Relaxed crystal structures

Ag3SiF7 (Cm), relaxed in HSE06:
{"group": "Cm", "cell": {"a": 7.451, "b": 7.48, "c": 6.109, "beta": 109.75}, "sites": [["Ag", "2a", 0, 0, 0], ["Ag", "4b", 0.0471, 0.2604, 0.5207], ["Si", "2a", 0.4925, 0, 1.0145], ["F", "2a", -0.0642, 0, 0.6037], ["F", "2a", 0.3556, 0, 0.1899], ["F", "2a", 0.6342, 0, 0.846], ["F", "4b", 0.1308, 0.3387, 0.1845], ["F", "4b", 0.3556, 0.1599, 0.8447]]}

AgTaF6 (P42/mcm), relaxed in HSE06:
{"group": "P4_2/mcm", "cell": {"a": 5.104, "c": 9.66}, "sites": [["Ag", "2b", 0, 0, 0.25], ["Ta", "2c", 0.5, 0.5, 0], ["F", "4i", 0.2364, 0.2364, 0], ["F", "8o", 0.3115, 0.3115, 0.3619]]}

LuAgF4 (P-6), relaxed in HSE06:
{"group": "P-6", "cell": {"a": 6.181, "c": 6.916}, "sites": [["Ag", "1a", 0, 0, 0], ["Ag", "2h", "1/3", "2/3", 0.2241], ["Lu", "1b", 0, 0, 0.5], ["Lu", "2i", "2/3", "1/3", 0.2504], ["F", "3j", 0.4597, 0.0703, 0], ["F", "3k", 0.4306, 0.0677, 0.5], ["F", "6l", 0.2639, 0.2589, 0.2757]]}

LuAgF4 (Cm), relaxed in HSE06:
{"group": "Cm", "cell": {"a": 12.459, "b": 6.89, "c": 6.188, "beta": 119.95}, "sites": [["Ag", "2a", 0, 0, 0], ["Lu", "2a", -0.005, 0.5, 0.0009], ["Lu", "4b", 0.3322, 0.2518, 0.3336], ["Ag", "4b", 0.1637, 0.2472, 0.6644], ["F", "2a", 0.2241, 0, 0.0918], ["F", "2a", 0.9629, 0, 0.3804], ["F", "2a", 0.8171, 0, 0.5533], ["F", "2a", 0.2236, 0.5, 0.059], ["F", "2a", 0.9679, 0.5, 0.3633], ["F", "2a", 0.8083, 0.5, 0.564], ["F", "4b", 0.131, 0.2823, 0.2548], ["F", "4b", 0.8676, 0.2751, 0.0025], ["F", "4b", 0.9947, 0.2835, 0.7338]]}

Lu5Ag3F18 (P-6), relaxed in HSE06:
{"group": "P-6", "cell": {"a": 6.097, "c": 10.4}, "sites": [["Ag", "1a", 0, 0, 0], ["Lu", "2g", 0, 0, 0.3361], ["Ag", "2h", "1/3", "2/3", 0.1512], ["Lu", "2i", "2/3", "1/3", 0.1679], ["Lu", "1f", "2/3", "1/3", 0.5], ["F", "3j", 0.4576, 0.0681, 0], ["F", "6l", 0.4266, 0.0726, 0.3382], ["F", "6l", 0.2642, 0.2594, 0.185], ["F", "3k", 0.2443, 0.247, 0.5]]}

Lu2AgF7 (Cmc21), relaxed in r2SCAN:
{"group": "Cmc2_1", "cell": {"a": 8.08, "b": 11.627, "c": 6.172}, "sites": [["Ag", "4a", 0, 0.903, 0.31], ["Lu", "8b", 0.2229, 0.6254, 0.3565], ["F", "4a", 0, 0.2842, -0.0324], ["F", "4a", 0, 0.1224, 0.3443], ["F", "8b", 0.2151, 1.0168, 0.0738], ["F", "4a", 0, 0.5275, 0.2887], ["F", "8b", 0.7946, 0.7653, 0.1301]]}

AgBiF4 (P-6), relaxed in HSE06:
{"group": "P-6", "cell": {"a": 6.336, "c": 7.309}, "sites": [["Ag", "1a", 0, 0, 0], ["Ag", "2h", "1/3", "2/3", 0.2178], ["Bi", "1b", 0, 0, 0.5], ["Bi", "2i", "2/3", "1/3", 0.2465], ["F", "3j", 0.4509, 0.065, 0], ["F", "3k", 0.4185, 0.0618, 0.5], ["F", "6l", 0.2609, 0.2663, 0.2665]]}

Lu4Ag3F15 (P-6), relaxed in HSE06:
{"group": "P-6", "cell": {"a": 6.137, "c": 17.301}, "sites": [["Lu", "1a", 0, 0, 0], ["Ag", "2g", 0, 0, 0.2007], ["Lu", "2g", 0, 0, 0.4018], ["Ag", "2h", "1/3", "2/3", 0.1181], ["Ag", "2h", "1/3", "2/3", 0.2999], ["Lu", "2i", "2/3", "1/3", 0.0999], ["Lu", "2i", "2/3", "1/3", 0.3008], ["Lu", "1f", "2/3", "1/3", 0.5], ["F", "3j", 0.4289, 0.0671, 0], ["F", "6l", 0.4583, 0.0695, 0.2016], ["F", "6l", 0.4282, 0.073, 0.4033], ["F", "6l", 0.2645, 0.2591, 0.0906], ["F", "6l", 0.2636, 0.2593, 0.3121], ["F", "3k", 0.2435, 0.2454, 0.5]]}

Lu7Ag6F27 (P-6), relaxed in HSE06:
{"group": "P-6", "cell": {"a": 6.16, "c": 31.117}, "sites": [["Lu", "1a", 0, 0, 0], ["Ag", "2g", 0, 0, 0.1115], ["Lu", "2g", 0, 0, 0.223], ["Ag", "2g", 0, 0, 0.3341], ["Lu", "2g", 0, 0, 0.4455], ["Ag", "2h", "1/3", "2/3", 0.0623], ["Ag", "2h", "1/3", "2/3", 0.1618], ["Ag", "2h", "1/3", "2/3", 0.2894], ["Ag", "2h", "1/3", "2/3", 0.391], ["Lu", "2i", "2/3", "1/3", 0.0556], ["Lu", "2i", "2/3", "1/3", 0.1672], ["Lu", "2i", "2/3", "1/3", 0.2781], ["Lu", "2i", "2/3", "1/3", 0.3895], ["Lu", "1f", "2/3", "1/3", 0.5], ["F", "3j", 0.4298, 0.067, 0], ["F", "6l", 0.4593, 0.0697, 0.1115], ["F", "6l", 0.4298, 0.0677, 0.223], ["F", "6l", 0.4583, 0.0703, 0.3347], ["F", "6l", 0.4292, 0.0734, 0.4464], ["F", "6l", 0.2641, 0.2587, 0.0501], ["F", "6l", 0.2638, 0.2585, 0.1729], ["F", "6l", 0.2646, 0.2597, 0.2732], ["F", "6l", 0.2634, 0.2594, 0.396], ["F", "3k", 0.2429, 0.2443, 0.5]]}

Lu11Ag9F42 (P-6), relaxed in HSE06:
{"group": "P-6", "cell": {"a": 6.153, "c": 24.208}, "sites": [["Ag", "1a", 0, 0, 0], ["Lu", "2g", 0, 0, 0.1436], ["Ag", "2g", 0, 0, 0.2865], ["Lu", "2g", 0, 0, 0.4299], ["Ag", "2h", "1/3", "2/3", 0.0641], ["Ag", "2h", "1/3", "2/3", 0.2292], ["Ag", "2h", "1/3", "2/3", 0.3596], ["Lu", "2i", "2/3", "1/3", 0.0717], ["Lu", "2i", "2/3", "1/3", 0.2145], ["Lu", "2i", "2/3", "1/3", 0.3578], ["Lu", "1f", "2/3", "1/3", 0.5], ["F", "3j", 0.4592, 0.0695, 0], ["F", "6l", 0.4295, 0.0674, 0.1435], ["F", "6l", 0.4584, 0.07, 0.2873], ["F", "6l", 0.4289, 0.0733, 0.431], ["F", "6l", 0.2639, 0.2585, 0.0791], ["F", "6l", 0.2647, 0.2596, 0.2081], ["F", "6l", 0.2634, 0.2593, 0.3661], ["F", "3k", 0.2431, 0.2449, 0.5]]}

Lu11Ag9F42 (P4/m), relaxed in HSE06:
{"group": "P4/m", "cell": {"a": 8.534, "c": 11.719}, "sites": [["Lu", "1a", 0, 0, 0], ["Ag", "1b", 0, 0, 0.5], ["Lu", "4j", 0.2052, 0.4029, 0], ["Lu", "4k", 0.1964, 0.4073, 0.5], ["Lu", "2h", 0.5, 0.5, 0.2397], ["Ag", "8l", 0.2951, 0.0712, 0.2531], ["F", "8l", 0.1033, 0.201, 0.1026], ["F", "8l", 0.1545, 0.2153, 0.3903], ["F", "8l", 0.297, 0.6052, 0.1191], ["F", "8l", 0.2854, 0.5149, 0.3413], ["F", "4i", 0, 0.5, 0.1022], ["F", "4i", 0, 0.5, 0.4004], ["F", "1c", 0.5, 0.5, 0], ["F", "1d", 0.5, 0.5, 0.5]]}
